Relaxed crystal structures

Ba4In2Te2S5 (P4/mbm), relaxed in HSEsol:
{"group": "P4/mbm", "cell": {"a": 8.303, "c": 10.952}, "sites": [["Ba", "4e", 0, 0, 0.2806], ["Ba", "4g", 0.158, 0.658, 0], ["In", "4f", 0, 0.5, 0.3397], ["Te", "4h", 0.1849, 0.6849, 0.5], ["S", "2a", 0, 0, 0], ["S", "8k", 0.3434, 0.8434, 0.1951]]}

AgCuInGaTe4 (I-4), relaxed in HSEsol:
{"group": "I-4", "cell": {"a": 6.223, "c": 12.206}, "sites": [["Ag", "2a", 0, 0, 0], ["Cu", "2c", 0, 0.5, 0.25], ["In", "2d", 0, 0.5, 0.75], ["Ga", "2b", 0, 0, 0.5], ["Te", "8g", 0.2259, 0.2558, 0.3747]]}

InTeS (P21/c), relaxed in HSEsol:
{"group": "P2_1/c", "cell": {"a": 7.032, "b": 5.648, "c": 8.152, "beta": 90.78}, "sites": [["In", "4e", 0.1494, 0.1889, 0.3742], ["Te", "4e", 0.4789, 0.6824, 0.6151], ["S", "4e", 0.0533, 0.7495, 0.878]]}

ScInTe3 (Cmc21), relaxed in HSEsol:
{"group": "Cmc2_1", "cell": {"a": 4.253, "b": 21.911, "c": 6.999}, "sites": [["Sc", "4a", 0, 0.1684, 0], ["In", "4a", 0, 0.3799, 0.0806], ["Te", "4a", 0, 0.0604, 0.7553], ["Te", "4a", 0, 0.2685, 0.2815], ["Te", "4a", 0, 0.3951, 0.6945]]}

ScInTe3 (C2/m), relaxed in HSEsol:
{"group": "C2/m", "cell": {"a": 18.346, "b": 4.319, "c": 8.356, "beta": 102.51}, "sites": [["In", "4i", 0.0875, 0, 0.8168], ["Sc", "4i", 0.3349, 0, 0.6751], ["Te", "4i", 0.1871, 0, 0.1125], ["Te", "4i", 0.506, 0, 0.2559], ["Te", "4i", 0.8289, 0, 0.4323]]}

HgIn4Te3 (P2/c), relaxed in HSEsol:
{"group": "P2/c", "cell": {"a": 7.574, "b": 8.671, "c": 7.416, "beta": 109.71}, "sites": [["Hg", "2e", 0, 0.1282, 0.25], ["In", "4g", 0.2438, 0.119, 0.9993], ["In", "4g", 0.2432, 0.3714, 0.4923], ["Te", "2e", 0, 0.6261, 0.25], ["Te", "2f", 0.5, 0.3746, 0.25], ["Te", "2f", 0.5, 0.8677, 0.25]]}

HgIn4Te3 (P-43m), relaxed in HSEsol:
{"group": "P-43m", "cell": {"a": 6.659}, "sites": [["Hg", "1a", 0, 0, 0], ["In", "4e", 0.2316, 0.2316, 0.2316], ["Te", "3c", 0, 0.5, 0.5]]}

InAl3Te4 (P63mc), relaxed in HSEsol:
{"group": "P6_3mc", "cell": {"a": 4.104, "c": 35.155}, "sites": [["In", "2a", 0, 0, 0], ["Al", "2a", 0, 0, 0.0752], ["Al", "2b", "1/3", "2/3", 0.2497], ["Al", "2b", "1/3", "2/3", 0.3224], ["Te", "2a", 0, 0, 0.2144], ["Te", "2a", 0, 0, 0.3574], ["Te", "2b", "1/3", "2/3", 0.1103], ["Te", "2b", "1/3", "2/3", 0.9584]]}

InAl3Te4 (Cm), relaxed in HSEsol:
{"group": "Cm", "cell": {"a": 15.08, "b": 4.076, "c": 11.836, "beta": 133.08}, "sites": [["In", "2a", 0.408, 0, 0.554], ["Al", "2a", -0.062, 0, -0.0228], ["Al", "2a", 0.0525, 0, 0.263], ["Al", "2a", 0.2479, 0, 0.0314], ["Te", "2a", 0.2798, 0, 0.8394], ["Te", "2a", 0.6782, 0, 0.4474], ["Te", "2a", 0.8515, 0, 0.2252], ["Te", "2a", 0.015, 0, 0.8354]]}
